Relaxed structures from a DFT study of the Ga vacancy at the Ga core of the 90° Shockley partial in GaAs (F-43m)

They can include metastable forms and reference structures, such as a clean host or a free molecule. Learned potentials proposed many of the starting structures, and made any amorphous part.

The defect in the dipole's cell (As288Ga287, charge +3), relaxed in r2SCAN:
575
Lattice="19.6274 -19.6999 0.0151 21.968 19.6999 -0.0305 0 0 16.0337" pbc="T T T"
As 15.692 -13.543 0.012
Ga 18.011 -12.718 0.01
As 10.982 -10.278 0.025
As 27.2 -6.964 -0.002
Ga 29.508 -6.183 0.014
Ga 8.656 -6.087 0.023
As 29.566 -3.729 0.006
As 8.649 -3.596 0.032
Ga 3.868 -2.869 0.02
Ga 11.006 -2.708 0.02
As 3.619 -0.405 0.032
Ga 8.213 0.571 0.041
As 35.464 2.818 0.001
As 7.69 2.967 0.012
Ga 37.779 3.7 -0.013
As 16.66 6.144 -0.003
As 30.597 6.09 0.028
As 23.569 6.165 -0.012
Ga 32.94 6.933 0
Ga 12.136 7.043 -0.011
Ga 18.968 6.969 -0.009
Ga 25.908 6.979 -0.005
As 19.015 9.422 -0.003
As 25.959 9.445 -0.005
As 12.141 9.458 -0.002
Ga 14.441 10.232 0.025
Ga 21.318 10.259 -0.01
Ga 28.291 10.268 0.01
As 21.3 12.718 -0.013
As 28.297 12.749 -0.001
Ga 16.706 13.475 -0.013
Ga 23.607 13.544 -0.013
As 23.524 16.005 -0.021
Ga 18.878 16.8 -0.023
Ga 30.582 3.607 0.079
As 14.418 12.666 0.067
Ga 31.882 -3.008 0.211
As 32.443 -0.621 0.722
As 34.742 -0.615 1.736
As 12.264 -3.652 1.947
As 28.771 -0.471 1.938
As 14.947 -0.394 1.883
As 21.928 -0.415 1.937
Ga 17.323 0.425 1.929
Ga 24.293 0.429 1.908
As 17.015 -16.822 2.008
Ga 19.319 -15.989 2.011
As 19.186 -13.537 2.01
As 26.053 -13.479 2
Ga 14.478 -12.763 2.016
Ga 21.488 -12.714 2.008
As 14.468 -10.279 2.01
As 21.443 -10.259 2.004
As 28.303 -10.212 1.997
Ga 16.802 -9.451 2.007
Ga 30.613 -9.47 2.005
Ga 9.816 -9.426 2.031
Ga 23.743 -9.431 2.001
As 30.61 -7.051 2.008
As 16.836 -6.979 1.998
As 23.765 -6.977 1.997
As 9.837 -6.931 2.025
Ga 19.172 -6.163 1.996
Ga 26.066 -6.157 1.997
Ga 12.185 -6.128 1.985
As 5.092 -3.656 2.029
As 19.283 -3.699 1.983
As 26.153 -3.703 1.989
Ga 35.121 -3.032 2.004
Ga 14.641 -2.852 1.971
Ga 21.623 -2.866 1.98
Ga 28.462 -2.926 2.005
Ga 7.422 -2.789 2.042
Ga 4.779 0.448 2.037
Ga 39.337 0.43 1.958
Ga 11.042 0.631 2.006
As 4.274 2.876 2.002
As 17.657 2.863 1.974
As 24.609 2.872 1.971
As 10.872 3.042 2.007
Ga 34.166 3.558 2.006
Ga 19.984 3.698 1.977
Ga 26.992 3.665 1.987
Ga 6.504 3.79 1.989
Ga 13.179 3.792 1.996
As 27.077 6.133 1.993
As 34.106 6.056 1.994
As 13.247 6.221 1.999
As 20.108 6.151 1.99
Ga 29.43 6.926 2.036
Ga 15.553 6.983 2.002
Ga 22.425 6.989 1.991
Ga 8.693 7.068 1.963
As 15.58 9.419 2.02
As 22.476 9.447 1.994
As 29.462 9.414 2.013
Ga 17.874 10.242 2
Ga 24.796 10.273 1.996
As 17.848 12.69 2.001
As 24.79 12.739 1.993
Ga 20.136 13.526 1.991
Ga 27.113 13.573 2
As 20.041 15.981 1.979
Ga 22.326 16.817 1.976
As 22.052 19.279 1.96
Ga 32.9 -6.286 2.113
As 7.245 -0.308 2.145
As 31.707 2.765 2.133
As 32.864 -3.859 2.238
Ga 31.025 0.395 2.443
As 18.451 -0.421 3.946
As 38.126 -0.429 3.902
Ga 27.617 0.405 3.893
Ga 35.729 0.412 3.872
As 20.469 -16.829 4.017
Ga 22.751 -15.991 4.024
As 15.688 -13.551 4.017
As 22.629 -13.543 4.017
Ga 18.01 -12.724 4.014
Ga 24.907 -12.701 4.017
As 10.984 -10.29 4.028
As 17.974 -10.263 4.011
As 24.865 -10.26 4.011
Ga 13.311 -9.435 4.019
Ga 20.291 -9.442 4.009
Ga 27.152 -9.444 4.004
As 20.319 -6.982 4.002
As 27.154 -7.018 4.004
As 13.336 -6.949 4.012
Ga 29.466 -6.316 4.01
Ga 22.634 -6.154 4.001
Ga 8.677 -6.059 4.033
Ga 15.683 -6.149 4.003
As 29.457 -3.905 3.996
As 36.26 -3.762 4.025
As 15.782 -3.674 3.994
As 22.738 -3.695 3.991
As 8.697 -3.545 4.04
Ga 3.834 -2.877 4.014
Ga 11.153 -2.869 3.983
Ga 18.153 -2.873 3.993
Ga 25.056 -2.869 3.99
As 11.787 -0.452 3.994
As 3.562 -0.413 3.997
As 25.304 -0.416 3.96
Ga 1.209 0.423 3.983
Ga 20.82 0.422 3.956
Ga 14.06 0.461 3.966
As 28.13 2.824 4.016
As 14.286 2.9 3.971
As 21.115 2.869 3.977
As 35.438 2.85 3.992
As 7.559 3.018 4.026
Ga 16.588 3.713 3.985
Ga 23.46 3.702 3.978
Ga 37.779 3.691 3.976
Ga 9.787 3.932 4.01
As 16.676 6.156 4.002
As 23.579 6.161 3.99
As 9.823 6.33 3.979
Ga 32.941 6.917 4.008
Ga 18.982 6.975 3.994
Ga 25.916 6.978 3.994
Ga 12.13 7.052 3.994
As 19.018 9.423 3.999
As 25.966 9.447 3.997
As 12.134 9.471 4.005
Ga 14.446 10.213 4.03
Ga 21.319 10.257 3.998
Ga 28.3 10.276 4.009
As 21.294 12.713 3.995
As 28.312 12.762 4.002
Ga 16.705 13.489 4.012
Ga 23.598 13.536 3.992
As 23.5 15.993 3.983
Ga 18.879 16.818 3.974
Ga 30.564 3.599 4.128
As 30.591 6.083 4.07
As 14.435 12.638 4.073
Ga 31.669 -3.034 4.24
Ga 8.119 0.648 4.313
As 31.143 -0.633 4.768
Ga 10.31 0.724 5.467
As 28.833 -0.617 5.752
As 34.802 -0.481 5.919
Ga 39.295 0.417 5.921
As 10.919 3.033 5.948
Ga 13.197 3.792 5.931
As 16.987 -16.831 6.016
Ga 19.298 -16.001 6.023
As 19.174 -13.547 6.023
As 26.042 -13.484 6.04
Ga 14.518 -12.723 6.027
Ga 21.477 -12.723 6.024
As 14.489 -10.255 6.023
As 21.435 -10.268 6.018
As 28.3 -10.206 6.016
Ga 30.611 -9.46 6.028
Ga 9.817 -9.438 6.032
Ga 16.817 -9.436 6.017
Ga 23.734 -9.441 6.018
As 16.846 -6.968 6.011
As 23.752 -6.99 6.01
As 30.609 -7.035 6.034
As 9.832 -6.945 6.033
Ga 19.179 -6.157 6.008
Ga 26.054 -6.188 6.012
Ga 12.177 -6.122 6.035
As 5.023 -3.715 6.018
As 19.291 -3.694 6.001
As 26.116 -3.744 6.003
Ga 28.419 -3.02 5.981
Ga 7.328 -2.854 6.021
Ga 14.639 -2.896 6.032
Ga 21.629 -2.862 5.998
Ga 35.098 -2.943 6.013
As 15.062 -0.439 5.989
As 21.895 -0.41 5.993
Ga 17.427 0.425 5.993
Ga 24.242 0.439 5.982
As 4.239 2.876 6.028
As 17.684 2.87 5.991
As 24.583 2.88 5.996
Ga 20.009 3.701 5.99
Ga 26.954 3.689 5.992
Ga 34.249 3.675 6.035
Ga 6.477 3.783 6.039
As 27.062 6.149 6.007
As 34.162 6.135 6.01
As 13.254 6.217 5.987
As 20.114 6.153 5.998
Ga 29.412 6.95 6.046
Ga 15.559 6.991 6.004
Ga 22.431 6.979 5.996
Ga 8.682 7.072 5.995
As 15.58 9.423 6.033
As 22.47 9.435 6.001
As 29.453 9.426 6.021
Ga 17.879 10.233 6.004
Ga 24.788 10.25 6.001
As 17.855 12.676 6.004
As 24.763 12.71 5.997
Ga 20.136 13.532 5.996
Ga 27.079 13.527 5.999
As 20.034 15.989 5.984
Ga 22.319 16.823 5.983
As 22.036 19.285 5.95
Ga 32.908 -6.278 6.087
As 12.23 -3.631 6.055
As 6.838 -0.425 6.092
Ga 4.538 0.423 6.068
As 31.913 2.818 6.146
As 32.879 -3.846 6.166
Ga 32.565 0.439 6.449
As 10.418 -0.37 7.723
As 25.464 -0.415 7.921
Ga 27.872 0.419 7.886
Ga 35.962 0.383 7.878
Ga 9.832 3.864 7.948
As 20.457 -16.83 8.036
Ga 22.741 -15.991 8.045
As 15.693 -13.548 8.033
As 22.633 -13.538 8.034
Ga 18.012 -12.722 8.03
Ga 24.911 -12.68 8.042
As 10.982 -10.284 8.04
As 17.975 -10.261 8.024
As 24.883 -10.235 8.027
Ga 13.312 -9.444 8.033
Ga 20.291 -9.44 8.022
Ga 27.176 -9.408 8.025
As 13.343 -6.962 8.031
As 20.322 -6.979 8.014
As 27.2 -6.966 8.019
Ga 8.61 -6.154 8.033
Ga 15.689 -6.164 8.025
Ga 22.638 -6.151 8.014
Ga 29.508 -6.184 8.031
As 36.251 -3.788 8.002
As 8.537 -3.684 8.029
As 15.799 -3.692 8.029
As 22.749 -3.689 8.004
As 29.566 -3.729 8.022
Ga 3.825 -2.886 8.029
Ga 18.162 -2.879 8.013
Ga 25.069 -2.857 8.002
Ga 10.855 -2.829 7.981
As 18.434 -0.425 8.035
As 38.272 -0.436 7.965
Ga 1.144 0.415 8.035
Ga 20.789 0.424 8.009
Ga 14.337 0.66 7.983
As 35.463 2.815 8.019
As 7.641 2.882 7.998
As 21.104 2.868 8.006
As 28.167 2.854 7.974
As 14.281 3.041 7.982
Ga 23.449 3.707 8.004
Ga 37.778 3.696 8.007
Ga 16.626 3.759 7.993
As 30.596 6.088 8.044
As 16.686 6.19 8.01
As 23.566 6.159 8.008
As 9.828 6.274 7.985
Ga 32.94 6.927 8.015
Ga 12.131 7.021 7.992
Ga 18.994 6.99 8.004
Ga 25.903 6.966 8.014
As 12.137 9.441 8.004
As 19.019 9.435 8.013
As 25.945 9.427 8.012
Ga 14.437 10.227 8.039
Ga 28.275 10.238 8.026
Ga 21.321 10.26 8.005
As 21.29 12.715 8.003
As 28.258 12.708 8.01
Ga 16.705 13.472 8.003
Ga 23.594 13.532 8.001
As 23.491 15.989 7.992
Ga 18.878 16.799 7.995
As 3.494 -0.429 8.087
Ga 7.995 0.419 8.055
Ga 30.582 3.605 8.095
As 14.416 12.661 8.081
Ga 31.884 -3.009 8.227
As 32.448 -0.622 8.737
As 34.746 -0.617 9.754
Ga 10.952 0.687 9.779
Ga 24.297 0.429 9.938
As 17.009 -16.826 10.033
Ga 19.31 -15.991 10.04
As 19.183 -13.539 10.035
As 26.065 -13.527 10.028
Ga 14.477 -12.768 10.037
Ga 21.484 -12.715 10.036
As 14.469 -10.285 10.036
As 21.444 -10.261 10.026
As 28.307 -10.236 10.02
Ga 16.803 -9.457 10.03
Ga 30.614 -9.481 10.017
Ga 9.814 -9.437 10.046
Ga 23.742 -9.428 10.028
As 30.61 -7.06 10.02
As 16.841 -6.986 10.028
As 23.767 -6.976 10.018
As 9.821 -6.947 10.035
Ga 19.175 -6.168 10.02
Ga 26.069 -6.158 10.018
Ga 12.151 -6.083 10.006
As 5.032 -3.699 10.036
As 19.29 -3.704 10.018
As 26.157 -3.705 10.007
As 12.169 -3.576 9.972
Ga 35.122 -3.035 10.022
Ga 14.575 -2.856 9.989
Ga 21.628 -2.867 10.007
Ga 28.466 -2.927 10.022
As 28.776 -0.472 9.953
As 21.932 -0.417 9.985
Ga 17.281 0.434 10.027
Ga 39.323 0.425 9.996
As 4.284 2.871 10.027
As 17.639 2.87 10.015
As 24.607 2.871 9.997
As 10.911 3.079 9.975
Ga 34.165 3.556 10.023
Ga 6.547 3.727 10.01
Ga 19.978 3.696 10.008
Ga 26.992 3.663 10.008
Ga 13.203 3.831 10.025
As 20.101 6.148 10.012
As 27.074 6.129 10.013
As 34.104 6.055 10.013
As 13.252 6.249 10.009
Ga 8.7 7.037 10.004
Ga 15.561 6.997 10.021
Ga 22.419 6.981 10.012
As 15.581 9.429 10.037
As 22.465 9.437 10.012
As 29.456 9.405 10.031
Ga 17.876 10.246 10.02
Ga 24.784 10.256 10.014
As 17.846 12.692 10.02
As 24.765 12.717 10.009
Ga 20.135 13.525 10.011
Ga 27.084 13.536 10.015
As 20.036 15.979 10.001
Ga 22.32 16.813 10.002
As 22.03 19.273 10.019
Ga 32.899 -6.291 10.129
Ga 7.349 -2.864 10.058
As 7.073 -0.398 10.145
As 14.813 -0.38 10.09
Ga 4.67 0.429 10.073
As 31.707 2.765 10.15
Ga 29.428 6.92 10.055
As 32.865 -3.862 10.254
Ga 31.029 0.394 10.458
As 38.116 -0.432 11.934
Ga 27.627 0.404 11.91
Ga 35.722 0.41 11.895
As 20.482 -16.829 12.04
Ga 22.768 -15.995 12.043
As 15.686 -13.555 12.036
As 22.639 -13.546 12.038
Ga 18.007 -12.728 12.034
Ga 24.923 -12.718 12.035
As 10.979 -10.287 12.047
As 17.974 -10.268 12.031
As 24.873 -10.273 12.027
Ga 27.16 -9.456 12.025
Ga 13.301 -9.42 12.03
Ga 20.291 -9.446 12.028
As 20.324 -6.987 12.021
As 27.158 -7.027 12.021
As 13.32 -6.928 12.017
Ga 29.469 -6.321 12.025
Ga 22.636 -6.155 12.019
Ga 8.651 -6.103 12.043
Ga 15.671 -6.139 12.017
As 29.46 -3.91 12.011
As 36.259 -3.763 12.046
As 15.748 -3.665 12.005
As 22.746 -3.699 12.01
As 8.636 -3.613 12.038
Ga 3.841 -2.888 12.047
Ga 18.125 -2.877 12.006
Ga 25.062 -2.87 12.007
Ga 10.992 -2.732 11.98
As 18.4 -0.423 12.016
As 25.318 -0.418 11.979
As 10.993 -0.227 11.985
Ga 1.213 0.423 12.035
Ga 20.791 0.422 11.991
As 28.134 2.824 12.034
As 35.433 2.849 12.011
As 7.709 2.949 12.019
As 14.187 2.948 12.043
As 21.098 2.866 12.008
Ga 16.527 3.7 12.018
Ga 23.45 3.698 12.001
Ga 37.774 3.688 11.998
As 16.654 6.149 12.025
As 23.57 6.156 12.011
As 9.854 6.271 12.002
Ga 32.94 6.919 12.026
Ga 18.965 6.966 12.015
Ga 25.908 6.97 12.014
Ga 12.134 7.061 12.022
As 19.011 9.417 12.019
As 25.956 9.437 12.015
As 12.135 9.477 12.02
Ga 21.314 10.252 12.018
Ga 28.288 10.26 12.027
As 21.292 12.709 12.015
As 28.29 12.74 12.017
Ga 16.705 13.489 12.032
Ga 23.597 13.531 12.015
As 23.503 15.989 12.008
Ga 18.879 16.817 11.998
As 3.572 -0.425 12.072
Ga 8.271 0.557 12.099
Ga 13.584 0.563 12.076
Ga 30.566 3.6 12.146
Ga 9.947 3.857 12.134
As 30.591 6.084 12.089
Ga 14.448 10.214 12.052
As 14.435 12.638 12.092
Ga 31.671 -3.037 12.256
As 31.147 -0.634 12.783
As 28.838 -0.619 13.768
As 34.795 -0.482 13.939
Ga 39.295 0.419 13.947
As 16.991 -16.83 14.034
Ga 19.304 -16.001 14.038
As 19.176 -13.547 14.039
As 26.08 -13.516 14.036
Ga 14.514 -12.719 14.04
Ga 21.479 -12.725 14.038
As 14.486 -10.251 14.029
As 21.437 -10.27 14.033
As 28.312 -10.225 14.031
Ga 30.616 -9.461 14.048
Ga 16.813 -9.434 14.029
Ga 23.736 -9.443 14.027
As 16.843 -6.969 14.016
As 23.755 -6.993 14.024
As 9.83 -6.936 14.049
Ga 19.176 -6.16 14.018
Ga 26.056 -6.19 14.024
Ga 12.157 -6.071 14.023
As 5.07 -3.685 14.047
As 19.285 -3.7 14.004
As 26.12 -3.746 14.019
As 12.174 -3.576 14.016
Ga 28.423 -3.023 13.996
Ga 14.566 -2.856 14.012
Ga 21.624 -2.867 14.009
Ga 35.096 -2.943 14.032
As 14.789 -0.389 14
As 21.906 -0.416 13.998
Ga 17.23 0.427 14.001
Ga 24.25 0.438 13.993
As 10.933 2.731 14.012
As 4.3 2.874 14.029
As 17.625 2.858 14.016
As 24.586 2.879 14.011
Ga 6.558 3.737 14.026
Ga 19.966 3.69 14.011
Ga 26.956 3.691 14.009
Ga 13.044 3.833 14.023
As 20.097 6.145 14.018
As 34.16 6.137 14.028
As 13.249 6.244 14.019
As 27.063 6.15 14.025
Ga 8.72 7.047 14.014
Ga 15.551 6.99 14.035
Ga 22.419 6.977 14.016
As 22.47 9.436 14.02
As 29.453 9.431 14.04
Ga 17.878 10.235 14.025
Ga 24.791 10.258 14.021
As 17.858 12.677 14.024
As 24.78 12.723 14.018
Ga 20.139 13.534 14.017
Ga 27.102 13.547 14.024
As 20.041 15.991 14.005
Ga 22.329 16.822 14.009
As 22.039 19.282 13.986
Ga 9.816 -9.429 14.054
As 30.61 -7.035 14.052
Ga 32.908 -6.278 14.106
Ga 7.403 -2.857 14.056
As 7.164 -0.383 14.078
Ga 4.729 0.44 14.052
Ga 34.246 3.676 14.053
Ga 29.413 6.953 14.065
As 15.583 9.424 14.055
As 32.878 -3.847 14.184
As 31.912 2.818 14.164
Ga 32.561 0.439 14.468
As 10.974 -0.227 15.833
As 25.469 -0.416 15.932
Ga 27.875 0.418 15.901
Ga 35.956 0.386 15.894
Ga 9.942 3.846 15.9
As 20.48 -16.827 16.038
Ga 22.766 -15.993 16.041
As 22.644 -13.539 16.039
Ga 24.922 -12.683 16.025
As 17.973 -10.258 16.036
As 24.888 -10.237 16.029
Ga 13.311 -9.435 16.034
Ga 20.29 -9.439 16.035
Ga 27.179 -9.405 16.028
As 13.341 -6.954 16.012
As 20.32 -6.979 16.026
Ga 15.685 -6.151 16.021
Ga 22.636 -6.153 16.026
As 36.251 -3.786 16.019
As 15.781 -3.683 15.996
As 22.747 -3.692 16.015
Ga 18.144 -2.879 16.006
Ga 25.068 -2.858 16.015
As 18.418 -0.427 15.97
As 38.264 -0.437 15.98
Ga 1.219 0.424 16.026
Ga 20.774 0.422 15.985
Ga 13.669 0.535 15.979
As 14.186 2.943 15.996
As 21.101 2.866 16.009
As 28.17 2.853 15.99
Ga 16.525 3.695 16.021
Ga 23.447 3.71 16.013
As 9.851 6.263 16.019
